Relaxed structures from a DFT study of one H2 molecule in densified amorphous SiO2

They can include metastable forms, forms that only their symmetry keeps from distorting, and reference structures, such as a clean host or a free molecule. Many lattices were held, and may come from another functional. Learned potentials proposed many of the starting structures, and made any amorphous part.

A cell of the film with one added H2 (2 H, 80 O and 40 Si atoms), relaxed in r2SCAN+rVV10:
122
Lattice="11.391 0.0781 -0.3964 0.078 11.807 0.0343 -0.3978 0.0346 11.3801" pbc="T T T"
Si 10.92 3.828 -0.193
Si 6.998 1.079 -0.125
Si 2.318 4.952 0.109
O 3.03 8.915 0.125
Si 4.13 0.891 0.165
Si 6.595 4.048 0.238
O 7.715 5.231 0.235
H 5.279 6.749 0.154
O 11.222 2.301 0.283
O 7.329 2.603 0.324
Si 10.644 10.666 0.381
Si 4.447 9.613 0.534
O 0.854 10.341 0.719
O 4.024 11.17 0.664
O 2.252 6.326 0.967
O 9.86 9.397 0.99
O 2.936 3.834 1.079
O 7.127 11.788 1.109
O 10.438 4.608 1.16
O 10.166 0.115 1.28
O 4.365 1.774 1.504
O 5.563 4.133 1.488
Si 10.763 1.562 1.654
Si 4.215 3.332 1.908
O 5.054 8.991 1.901
O 8.771 7.405 2.211
O 9.653 2.479 2.406
O 6.301 6.642 2.434
Si 9.242 8.938 2.41
Si 2.3 6.784 2.525
Si 9.777 4.092 2.557
O 1.263 8.028 2.687
Si 7.108 11.299 2.65
O 8.34 4.804 2.75
O 7.985 9.917 2.802
Si 7.818 6.321 2.941
Si 5.255 7.782 2.955
O 0.619 1.303 3.052
O 3.783 7.153 3.053
O 5.588 11.154 3.229
O 2.975 0.294 3.402
O 7.726 0.698 3.443
O 3.911 3.584 3.467
O 1.979 5.506 3.474
O 10.437 8.92 3.524
O 10.702 4.419 3.843
O 0.944 10.56 3.766
Si 1.448 0.257 3.949
Si 0.667 8.965 3.888
Si 4.27 11.321 4.153
Si 2.887 4.478 4.357
O 5.859 8.232 4.413
O 7.874 6.57 4.537
O 3.603 9.911 4.655
Si 7.966 0.735 5.027
O 1.772 3.516 5.021
O 1.481 8.417 5.198
O 9.463 0.242 5.351
Si 6.841 7.412 5.445
O 4.55 0.352 5.458
O 1.414 0.696 5.511
Si 0.252 3.867 5.464
O 3.765 5.226 5.483
O 7.626 2.177 5.68
O 7.092 11.412 5.747
O 11.063 2.599 5.763
Si 2.758 9.18 5.84
O 5.988 6.378 6.327
O 10.028 7.092 6.319
O 7.726 8.375 6.417
O 5.702 3.746 6.492
O 0.375 5.071 6.547
O 10.034 9.73 6.532
Si 4.948 5.178 6.582
O 3.857 8.256 6.633
Si 5.742 11.735 6.585
Si 0.614 1.346 6.768
Si 9.928 11.316 6.78
Si 9.266 8.371 6.947
O 2.106 10.184 6.949
Si 6.712 2.587 6.968
Si 10.666 5.823 7.1
O 5.333 10.378 7.323
O 9.555 4.683 7.421
O -0.147 0.131 7.532
O 5.937 1.238 7.471
Si 4.664 8.996 7.841
O 8.832 11.627 7.934
O 1.43 2.039 7.997
O 4.346 5.357 8.07
O 7.626 3.104 8.192
O 3.116 0.195 8.445
Si 2.472 10.547 8.489
O 9.411 8.253 8.576
Si 8.612 4.279 8.666
O 5.766 8.163 8.65
O 3.68 2.921 8.765
O -0.159 6.304 8.916
O 3.543 9.422 8.923
Si 2.679 1.675 8.963
O 7.76 5.61 9.086
Si 4.036 4.401 9.326
Si 10.467 7.421 9.521
O 7.393 10.048 9.497
Si 8.424 11.275 9.451
O 1.327 10.399 9.616
O 9.448 3.808 9.975
Si 6.423 8.865 9.97
O 7.673 0.745 10.121
O 2.833 5.097 10.16
O 9.781 10.905 10.235
O 5.342 4.225 10.257
Si 7.959 6.312 10.546
O 2.518 1.474 10.591
O 9.56 6.654 10.641
O 0.207 8.236 10.618
O 5.093 1.049 10.656
O 7.186 7.701 10.756
O 5.285 9.514 10.895
O 0.458 4.501 11.032
Si 1.191 9.474 10.958
H 4.265 6.86 11.122

A cell of the film with one added H2 (2 H, 80 O and 40 Si atoms), relaxed in r2SCAN+rVV10:
122
Lattice="11.391 0.0781 -0.3964 0.078 11.807 0.0343 -0.3978 0.0346 11.3801" pbc="T T T"
Si 10.938 3.843 -0.197
Si 6.993 1.072 -0.136
Si 2.342 4.975 0.118
O 3.022 8.903 0.104
Si 4.121 0.887 0.166
O 11.234 2.314 0.276
O 7.33 2.593 0.315
Si 6.599 4.04 0.256
O 7.728 5.211 0.255
Si 10.645 10.668 0.369
Si 4.43 9.607 0.526
O 0.85 10.322 0.699
O 4.012 11.165 0.662
O 2.284 6.34 0.987
O 9.852 9.407 0.984
O 2.958 3.842 1.072
O 7.132 11.784 1.101
O 10.446 4.618 1.156
O 10.178 0.123 1.264
O 4.361 1.768 1.507
O 5.579 4.114 1.514
Si 10.767 1.572 1.642
Si 4.218 3.325 1.918
O 5.038 8.977 1.888
O 8.762 7.415 2.201
O 9.651 2.486 2.389
O 6.293 6.638 2.431
Si 9.239 8.945 2.405
Si 2.306 6.791 2.546
Si 9.78 4.099 2.551
Si 7.111 11.308 2.645
O 1.264 8.031 2.689
O 8.346 4.812 2.753
O 7.987 9.927 2.804
Si 7.815 6.327 2.935
Si 5.255 7.784 2.954
O 0.615 1.316 3.05
O 3.783 7.16 3.09
O 5.586 11.164 3.212
O 2.97 0.313 3.394
O 7.726 0.711 3.437
O 3.901 3.577 3.475
O 1.978 5.508 3.487
O 10.436 8.924 3.517
O 10.705 4.415 3.84
O 0.941 10.57 3.755
Si 1.444 0.267 3.944
Si 0.666 8.975 3.884
Si 4.269 11.336 4.135
Si 2.883 4.475 4.369
O 5.873 8.251 4.4
O 7.88 6.585 4.528
O 3.599 9.926 4.624
Si 7.974 0.74 5.021
O 1.766 3.519 5.037
O 1.487 8.431 5.193
O 9.466 0.228 5.343
O 4.548 0.36 5.445
Si 6.846 7.425 5.435
O 1.408 0.699 5.508
Si 0.242 3.863 5.469
O 3.763 5.22 5.496
O 7.654 2.178 5.693
O 7.089 11.423 5.731
O 11.053 2.591 5.761
Si 2.768 9.2 5.82
O 5.99 6.386 6.309
O 10.02 7.091 6.326
O 7.725 8.388 6.41
O 5.725 3.753 6.474
O 10.047 9.723 6.53
O 0.347 5.059 6.562
Si 4.964 5.178 6.577
O 3.892 8.29 6.593
Si 5.742 11.749 6.571
Si 0.61 1.345 6.768
Si 9.928 11.308 6.776
Si 9.263 8.375 6.948
O 2.122 10.203 6.931
Si 6.723 2.592 6.969
Si 10.618 5.801 7.1
O 5.349 10.4 7.326
O 9.494 4.662 7.378
O -0.153 0.133 7.534
O 5.931 1.25 7.459
H 2.214 6.979 7.705
Si 4.676 9.014 7.823
O 8.819 11.603 7.923
O 1.428 2.043 7.994
O 4.381 5.353 8.073
O 7.606 3.099 8.222
H 1.848 7.104 8.339
O 3.114 0.206 8.448
Si 2.477 10.555 8.476
O 5.769 8.168 8.63
O 9.393 8.262 8.578
Si 8.603 4.277 8.668
O 3.666 2.942 8.789
O 3.552 9.432 8.902
Si 2.674 1.685 8.968
O -0.264 6.238 8.952
O 7.765 5.611 9.101
Si 4.045 4.421 9.339
Si 8.417 11.261 9.446
Si 10.428 7.416 9.532
O 7.395 10.029 9.523
O 1.325 10.388 9.595
O 9.477 3.826 9.959
Si 6.405 8.851 9.968
O 7.66 0.735 10.105
O 2.863 5.149 10.176
O 9.782 10.908 10.224
O 5.342 4.245 10.282
O 2.507 1.472 10.595
Si 7.939 6.308 10.567
O 0.209 8.214 10.585
O 5.084 1.045 10.656
O 9.525 6.694 10.681
O 7.118 7.668 10.769
Si 1.185 9.459 10.934
O 5.259 9.497 10.882
O 0.481 4.523 11.045

A cell of the film with one added H2 (2 H, 80 O and 40 Si atoms), relaxed in r2SCAN+rVV10:
122
Lattice="11.391 0.0781 -0.3964 0.078 11.807 0.0343 -0.3978 0.0346 11.3801" pbc="T T T"
Si 10.938 3.889 -0.162
Si 7.002 1.069 -0.146
Si 2.344 4.992 0.114
O 3.015 8.914 0.118
Si 4.13 0.884 0.155
Si 6.603 4.043 0.238
O 7.73 5.218 0.242
O 11.263 2.369 0.317
O 7.335 2.595 0.291
Si 10.641 10.678 0.374
Si 4.432 9.603 0.531
O 0.852 10.36 0.707
O 4.027 11.164 0.655
O 2.304 6.351 0.993
O 9.87 9.418 1.016
O 2.957 3.843 1.052
O 7.128 11.789 1.1
O 10.164 0.158 1.23
O 10.452 4.66 1.194
O 4.362 1.767 1.493
O 5.58 4.113 1.495
Si 10.767 1.59 1.649
Si 4.219 3.326 1.898
O 5.032 8.976 1.897
O 8.746 7.42 2.194
O 9.652 2.502 2.399
O 6.278 6.636 2.44
Si 9.232 8.944 2.419
Si 9.777 4.114 2.573
Si 2.303 6.791 2.554
Si 7.103 11.311 2.645
O 1.248 8.02 2.7
O 8.334 4.815 2.758
O 7.982 9.932 2.808
Si 7.804 6.331 2.933
Si 5.245 7.786 2.967
O 0.607 1.299 3.057
O 3.771 7.172 3.115
O 5.582 11.156 3.217
O 2.968 0.283 3.381
O 7.712 0.715 3.439
O 3.901 3.57 3.456
O 1.979 5.498 3.481
O 10.42 8.906 3.541
O 0.925 10.555 3.758
Si 1.444 0.248 3.936
O 10.692 4.423 3.87
Si 0.649 8.961 3.896
Si 4.264 11.321 4.142
Si 2.885 4.462 4.357
O 5.868 8.253 4.411
O 7.879 6.592 4.526
O 3.597 9.912 4.646
Si 7.964 0.734 5.023
O 1.767 3.505 5.021
O 1.469 8.423 5.206
O 9.457 0.217 5.332
O 4.543 0.354 5.448
Si 6.843 7.422 5.439
O 1.431 0.69 5.495
Si 0.251 3.856 5.476
O 3.774 5.195 5.483
O 7.649 2.171 5.699
O 7.082 11.414 5.734
O 11.063 2.578 5.761
Si 2.755 9.184 5.834
O 5.987 6.378 6.306
O 10.016 7.063 6.32
O 7.725 8.376 6.418
O 5.732 3.748 6.51
O 10.051 9.7 6.498
O 0.382 5.05 6.57
Si 4.96 5.172 6.578
O 3.85 8.253 6.621
Si 5.734 11.735 6.577
Si 0.621 1.324 6.751
Si 9.932 11.283 6.753
Si 9.269 8.357 6.935
O 2.118 10.196 6.943
Si 6.731 2.581 6.985
Si 10.666 5.807 7.112
O 5.329 10.373 7.31
O 9.564 4.662 7.442
O -0.135 0.091 7.487
O 5.938 1.234 7.469
Si 4.658 8.991 7.829
O 8.833 11.568 7.912
O 1.441 2.014 7.98
O 4.356 5.364 8.063
O 7.643 3.086 8.221
O 3.14 0.198 8.445
Si 2.482 10.555 8.484
O 5.756 8.149 8.633
O 9.41 8.26 8.565
Si 8.614 4.28 8.688
O 3.663 2.947 8.784
O -0.166 6.308 8.922
O 3.543 9.42 8.914
Si 2.687 1.676 8.958
O 7.753 5.61 9.084
H 10.82 1.363 9.162
H 10.194 1.756 9.216
Si 4.038 4.428 9.331
Si 8.418 11.24 9.435
Si 10.46 7.432 9.518
O 7.371 10.028 9.497
O 1.331 10.413 9.608
O 9.446 3.864 10.02
Si 6.403 8.841 9.962
O 7.673 0.719 10.099
O 2.857 5.159 10.167
O 9.765 10.855 10.227
O 5.341 4.253 10.266
Si 7.952 6.307 10.548
O 5.092 1.043 10.643
O 2.514 1.463 10.584
O 9.546 6.677 10.641
O 0.2 8.248 10.612
O 7.148 7.676 10.757
Si 1.185 9.486 10.948
O 5.261 9.473 10.89
O 0.469 4.568 11.051

A cell of the film with one added H2 (2 H, 80 O and 40 Si atoms), relaxed in r2SCAN+rVV10:
122
Lattice="11.391 0.0781 -0.3964 0.078 11.807 0.0343 -0.3978 0.0346 11.3801" pbc="T T T"
Si 10.939 3.852 -0.193
Si 6.99 1.084 -0.119
Si 2.322 4.97 0.095
O 3.022 8.906 0.122
Si 4.126 0.879 0.159
Si 6.573 4.067 0.212
O 7.716 5.226 0.237
O 11.257 2.328 0.285
O 7.286 2.613 0.335
Si 10.651 10.677 0.378
Si 4.435 9.603 0.539
O 0.859 10.348 0.713
O 4.022 11.162 0.672
O 2.877 3.801 1.043
O 2.281 6.328 0.978
O 9.866 9.412 0.994
O 7.13 11.802 1.123
O 10.467 4.629 1.166
O 10.18 0.136 1.264
O 5.482 4.185 1.405
O 4.365 1.779 1.486
Si 10.778 1.58 1.646
Si 4.174 3.338 1.867
O 5.038 8.981 1.906
O 8.773 7.41 2.195
O 9.657 2.494 2.385
O 6.298 6.639 2.429
Si 9.244 8.94 2.406
Si 2.299 6.792 2.533
Si 9.789 4.106 2.552
O 8.351 4.816 2.737
O 1.267 8.042 2.677
Si 7.117 11.3 2.66
O 7.98 9.908 2.797
Si 7.82 6.328 2.929
Si 5.252 7.775 2.959
O 0.621 1.314 3.059
O 3.78 7.147 3.075
O 5.595 11.162 3.232
O 2.978 0.303 3.407
H 6.654 2.883 3.373
O 3.856 3.592 3.421
O 7.765 0.671 3.464
O 1.951 5.525 3.487
O 10.438 8.92 3.523
O 0.944 10.568 3.762
H 6.115 3.043 3.857
O 10.697 4.419 3.852
Si 0.667 8.973 3.882
Si 1.449 0.264 3.952
Si 4.275 11.33 4.154
Si 2.867 4.483 4.344
O 5.861 8.231 4.413
O 7.884 6.582 4.523
O 3.608 9.92 4.656
O 1.766 3.521 5.028
Si 7.993 0.709 5.05
O 1.485 8.42 5.188
O 9.486 0.202 5.362
O 3.791 5.206 5.449
Si 6.848 7.411 5.439
O 4.561 0.362 5.458
O 1.411 0.695 5.516
Si 0.245 3.865 5.472
O 7.687 2.142 5.737
O 11.057 2.593 5.766
Si 2.76 9.182 5.834
O 7.096 11.398 5.756
O 6.002 6.364 6.313
O 10.014 7.08 6.328
O 7.726 8.377 6.415
O 5.729 3.731 6.484
O 0.37 5.066 6.558
Si 4.963 5.161 6.558
O 3.857 8.255 6.626
O 10.054 9.713 6.562
Si 5.745 11.733 6.588
Si 0.612 1.344 6.774
Si 9.944 11.299 6.804
O 2.104 10.181 6.944
Si 6.733 2.574 6.988
Si 9.261 8.363 6.958
Si 10.657 5.815 7.109
O 5.327 10.377 7.32
O 9.556 4.666 7.43
O 5.941 1.231 7.481
O -0.138 0.13 7.552
Si 4.661 8.994 7.836
O 8.832 11.617 7.942
O 1.429 2.048 7.996
O 4.328 5.347 8.031
O 7.622 3.102 8.224
O 3.11 0.198 8.433
Si 2.47 10.547 8.483
O 5.767 8.162 8.642
O 9.391 8.245 8.588
Si 8.614 4.278 8.68
O 3.671 2.928 8.786
O -0.172 6.307 8.921
O 3.542 9.423 8.917
Si 2.675 1.674 8.963
O 7.772 5.617 9.087
Si 4.041 4.417 9.309
Si 10.457 7.421 9.529
O 7.378 10.056 9.518
Si 8.417 11.277 9.462
O 1.326 10.395 9.611
O 9.45 3.814 9.992
Si 6.413 8.858 9.97
O 7.676 0.753 10.134
O 5.378 4.257 10.198
O 2.873 5.137 10.174
O 9.779 10.903 10.234
O 5.09 1.028 10.649
O 2.51 1.452 10.586
Si 7.956 6.313 10.551
O 0.199 8.237 10.62
O 9.553 6.662 10.657
O 7.165 7.69 10.758
O 5.264 9.48 10.898
O 0.455 4.548 11.003
Si 1.188 9.473 10.954

A cell of the film with one added H2 (2 H, 80 O and 40 Si atoms), relaxed in r2SCAN+rVV10:
122
Lattice="11.391 0.0781 -0.3964 0.078 11.807 0.0343 -0.3978 0.0346 11.3801" pbc="T T T"
Si 7.003 1.086 -0.164
Si 10.984 3.874 -0.166
Si 4.141 0.911 0.136
Si 2.364 5.006 0.075
O 3.024 8.941 0.117
Si 6.623 4.057 0.223
O 7.76 5.221 0.227
O 11.327 2.366 0.334
O 7.342 2.605 0.292
Si 10.668 10.749 0.355
Si 4.448 9.623 0.518
O 4.049 11.187 0.625
O 0.881 10.436 0.706
O 2.985 3.869 1.022
O 2.292 6.36 0.963
O 9.892 9.479 0.964
O 7.122 11.795 1.073
O 10.169 0.198 1.245
O 10.518 4.681 1.178
O 4.379 1.788 1.478
O 5.6 4.142 1.479
Si 10.785 1.623 1.67
Si 4.239 3.349 1.876
O 5.035 9.019 1.899
O 8.79 7.455 2.069
O 9.669 2.557 2.393
O 6.312 6.691 2.412
Si 9.257 8.976 2.356
Si 2.317 6.803 2.525
Si 9.823 4.168 2.56
Si 7.104 11.309 2.615
O 8.39 4.894 2.742
O 1.276 8.045 2.681
O 7.98 9.925 2.762
Si 7.851 6.41 2.868
Si 5.257 7.817 2.952
O 0.602 1.326 3.102
O 3.795 7.172 3.066
O 5.586 11.181 3.205
O 2.971 0.314 3.401
O 7.746 0.692 3.413
O 3.919 3.587 3.433
O 2.005 5.517 3.467
O 10.434 8.925 3.491
O 10.749 4.471 3.849
O 0.939 10.577 3.768
Si 0.665 8.98 3.877
Si 1.449 0.271 3.965
Si 4.274 11.342 4.141
Si 2.918 4.486 4.342
O 7.961 6.789 4.436
O 5.847 8.281 4.412
O 3.603 9.935 4.649
Si 7.982 0.688 4.998
O 1.806 3.534 5.025
O 1.477 8.435 5.192
O 9.477 0.184 5.315
O 4.567 0.372 5.446
H 8.406 4.125 5.366
H 8.308 4.855 5.441
Si 6.875 7.477 5.407
O 1.425 0.705 5.528
Si 0.29 3.902 5.469
O 3.828 5.214 5.457
O 7.652 2.116 5.675
O 11.078 2.63 5.749
O 7.09 11.378 5.707
Si 2.758 9.197 5.831
O 6.078 6.347 6.23
O 9.988 7.037 6.362
O 7.733 8.408 6.433
O 5.756 3.728 6.502
Si 5.021 5.172 6.546
O 10.087 9.697 6.523
O 0.434 5.105 6.554
O 3.855 8.267 6.623
Si 5.759 11.735 6.566
Si 0.61 1.368 6.769
Si 9.945 11.285 6.759
O 2.113 10.201 6.943
Si 6.764 2.565 6.968
Si 9.277 8.362 6.956
Si 10.747 5.836 7.15
O 5.34 10.385 7.306
O -0.163 0.156 7.526
O 5.976 1.222 7.468
O 9.751 4.636 7.573
Si 4.665 9.009 7.828
O 8.82 11.573 7.894
O 1.423 2.064 7.998
O 4.42 5.382 8.034
O 7.721 3.078 8.163
O 3.126 0.233 8.421
Si 2.488 10.58 8.476
O 5.77 8.165 8.621
O 9.419 8.278 8.586
Si 8.687 4.241 8.707
O 3.672 2.973 8.759
Si 2.686 1.711 8.948
O -0.058 6.417 8.913
O 3.559 9.456 8.914
O 7.805 5.57 9.069
Si 4.071 4.452 9.301
Si 8.428 11.269 9.427
Si 10.495 7.469 9.527
O 7.404 10.039 9.522
O 1.341 10.434 9.602
Si 6.429 8.843 9.953
O 7.667 0.747 10.075
O 9.455 3.782 10.06
O 2.89 5.19 10.136
O 5.366 4.261 10.245
O 9.803 10.959 10.206
Si 7.992 6.295 10.521
O 5.098 1.072 10.618
O 2.524 1.494 10.573
O 9.59 6.652 10.613
O 7.185 7.663 10.713
O 0.184 8.31 10.663
O 5.282 9.454 10.891
O 0.498 4.553 11
Si 1.197 9.533 10.958

A cell of the film with one added H2 (2 H, 80 O and 40 Si atoms), relaxed in r2SCAN+rVV10:
122
Lattice="11.391 0.0781 -0.3964 0.078 11.807 0.0343 -0.3978 0.0346 11.3801" pbc="T T T"
Si 10.929 3.815 -0.178
Si 6.97 1.067 -0.134
Si 2.321 4.967 0.13
O 3.013 8.885 0.136
Si 4.112 0.867 0.186
O 11.24 2.286 0.289
O 7.305 2.592 0.297
Si 6.581 4.042 0.257
O 7.722 5.202 0.264
Si 10.619 10.642 0.359
Si 4.425 9.585 0.548
O 0.823 10.288 0.723
O 4.012 11.144 0.68
O 9.786 9.391 0.943
O 2.258 6.326 1.008
O 2.951 3.829 1.07
O 7.096 11.794 1.115
O 10.435 4.587 1.177
O 10.165 0.089 1.265
O 4.359 1.755 1.519
O 5.567 4.107 1.522
Si 10.738 1.542 1.644
Si 4.208 3.314 1.922
O 5.027 8.964 1.916
O 8.754 7.418 2.23
O 9.572 2.439 2.331
Si 9.2 8.962 2.387
Si 9.742 4.041 2.548
O 6.287 6.629 2.45
Si 2.288 6.779 2.565
O 1.254 8.028 2.706
Si 7.07 11.307 2.654
O 8.339 4.806 2.771
O 7.933 9.918 2.788
Si 7.809 6.321 2.954
Si 5.241 7.767 2.977
O 0.562 1.318 3.089
O 3.768 7.141 3.106
O 5.55 11.163 3.23
O 2.953 0.338 3.421
O 7.697 0.693 3.458
O 3.882 3.56 3.477
O 1.96 5.488 3.499
O 10.407 9.039 3.48
H 11.144 6.488 3.684
O 0.959 10.578 3.742
O 10.676 4.246 3.843
Si 0.643 8.995 3.878
Si 1.424 0.277 3.962
H 10.758 6.849 4.203
Si 4.24 11.341 4.162
Si 2.863 4.449 4.377
O 5.848 8.229 4.429
O 7.864 6.57 4.55
O 3.575 9.93 4.661
Si 7.946 0.713 5.04
O 1.757 3.482 5.05
O 1.435 8.461 5.21
O 9.441 0.206 5.356
O 4.53 0.358 5.473
O 1.39 0.676 5.535
Si 0.227 3.799 5.486
O 3.75 5.191 5.498
Si 6.823 7.401 5.459
O 7.619 2.152 5.709
O 11.043 2.555 5.825
Si 2.729 9.2 5.846
O 7.063 11.393 5.75
O 5.968 6.358 6.328
O 9.982 7.058 6.347
O 7.697 8.36 6.443
O 5.698 3.727 6.519
O 0.322 5.035 6.537
O 10.014 9.694 6.541
Si 4.935 5.154 6.594
O 3.824 8.256 6.625
Si 5.719 11.721 6.595
Si 0.598 1.301 6.809
Si 9.901 11.28 6.787
Si 6.7 2.562 6.994
Si 9.236 8.347 6.972
O 2.101 10.201 6.971
Si 10.624 5.779 7.108
O 5.308 10.362 7.328
O 9.518 4.636 7.423
O 5.917 1.215 7.49
O -0.175 0.088 7.558
Si 4.639 8.977 7.84
O 8.788 11.587 7.925
O 1.417 1.994 8.033
O 4.328 5.345 8.077
O 7.606 3.066 8.231
O 3.125 0.183 8.49
Si 2.47 10.539 8.515
O 5.745 8.141 8.643
O 9.391 8.231 8.598
Si 8.599 4.242 8.688
O 3.642 2.931 8.826
O -0.202 6.255 8.926
O 3.529 9.398 8.932
Si 2.668 1.659 9.005
O 7.753 5.575 9.107
Si 4.013 4.42 9.353
Si 8.397 11.245 9.45
Si 10.448 7.387 9.531
O 7.375 10.011 9.523
O 1.319 10.382 9.635
O 9.46 3.788 9.986
Si 6.395 8.827 9.974
O 7.644 0.714 10.118
O 2.833 5.155 10.185
O 9.775 10.9 10.211
O 5.318 4.266 10.289
O 2.488 1.447 10.628
Si 7.944 6.283 10.565
O 0.207 8.193 10.607
O 5.062 1.032 10.657
O 9.54 6.64 10.663
O 7.137 7.652 10.761
O 5.255 9.46 10.906
Si 1.177 9.438 10.962
O 0.461 4.509 11.058

A cell of the film with one added H2 (2 H, 80 O and 40 Si atoms), relaxed in r2SCAN+rVV10:
122
Lattice="11.6422 0.1301 0.0149 0.13 11.452 -0.1312 0.0149 -0.1336 11.8548" pbc="T T T"
O 8.416 1.79 0.006
Si 2.757 4.286 -0.011
Si 9.212 5.992 0.122
O 0.267 7.171 0.172
Si 2.801 1.464 0.288
Si 11.321 3.615 0.276
O 7.646 5.662 0.34
O 10.333 11.384 0.481
O 4.069 0.514 0.586
O 3.144 5.694 0.704
Si 5.69 11.434 0.743
O 3.201 2.955 0.82
Si 6.723 4.489 0.996
Si 3.619 7.228 0.956
O 1.519 0.907 1.088
O 5.23 7.369 1.093
Si 6.339 8.536 1.301
Si 7.86 1.871 1.522
O 9.697 6.784 1.46
O 5.639 10.004 1.539
O 6.464 1.063 1.672
Si 11.286 7.056 1.677
O 7.694 3.444 1.771
O 11.243 3.293 1.868
Si 10.124 11.477 2.073
O 5.732 4.858 2.237
O 0.321 5.608 2.296
O 2.982 7.811 2.331
O 2.329 10.341 2.409
Si 1.35 0.243 2.536
O 9.022 1.302 2.491
O 7.233 8.099 2.575
O 11.58 11.519 2.744
O 11.507 8.2 2.779
O 9.396 10.215 2.761
Si 11.41 4.414 3.042
Si 2.8 9.092 3.31
O 1.847 1.296 3.66
Si 5.91 4.368 3.788
O 10.017 4.647 3.816
O 0.975 3.812 3.99
O 5.805 2.76 4.053
Si 7.636 7.948 4.138
O 4.158 9.55 4.061
O 7.374 4.773 4.318
O 8.841 6.887 4.389
Si 0.166 8.233 4.361
O 1.687 8.78 4.446
Si 9.397 10.177 4.396
O 11.025 2.085 4.57
Si 0.965 2.312 4.568
O 4.715 5.068 4.609
Si 8.843 5.291 4.713
O 8.074 9.364 4.782
O 5.424 0.271 4.895
O 10.726 9.422 4.933
O 9.162 0.229 5.104
O 6.402 7.498 5.052
Si 5.468 1.837 5.335
O 0.101 6.871 5.259
Si 4.556 10.546 5.276
O 2.32 5.502 5.626
Si 10.225 1.28 5.708
Si 3.886 5.713 5.817
O 4.051 7.33 5.907
O 3.24 11.285 5.893
O 4.038 2.269 5.95
O 1.541 2.185 6.054
O 9.064 4.913 6.282
Si 5.483 7.99 6.279
Si 1.065 6.176 6.378
O 5.312 9.599 6.377
O 11.372 0.449 6.474
Si 2.844 1.364 6.544
O 6.461 2.043 6.579
O 9.496 2.327 6.676
O 0.357 4.951 7.145
O 4.433 5.161 7.257
H 9.53 7.376 7.265
Si 9.141 3.733 7.399
O 1.528 7.247 7.501
O 0.617 9.655 7.599
O 5.976 7.275 7.669
Si 11.386 11.118 7.738
H 9.425 7.857 7.826
O 9.79 10.695 7.789
O 2.725 1.294 8.138
Si 6.785 2.19 8.155
O 7.775 3.468 8.213
Si 5.079 6.117 8.41
Si 1.236 8.486 8.493
O 7.452 0.771 8.557
O 10.183 4.059 8.583
Si 0.09 4.369 8.631
Si 8.631 11.082 8.865
O 0.319 0.496 8.982
O 0.994 3.085 9.001
Si 1.538 1.566 9.206
O 5.572 2.562 9.193
O 2.596 9.029 9.202
O 3.934 6.845 9.284
O 7.781 9.776 9.365
O 5.858 5.167 9.454
O 0.126 8.108 9.627
O 0.291 5.54 9.733
Si 3.769 8.271 10.023
O 5.199 9.043 9.985
O 9.507 0.236 10.082
Si 5.243 3.835 10.165
O 3.638 4.042 10.444
Si 11.324 6.964 10.52
Si 6.652 9.557 10.515
O 2.305 1.371 10.615
O 9.698 6.777 10.701
O 6.425 11.026 11.17
O 11.002 2.11 11.322
Si 9.833 0.986 11.423
O 3.237 8.023 11.535
O 5.941 3.666 11.625
O 1.151 3.96 11.712
O 7.159 8.566 11.729
O 10.128 4.512 11.813
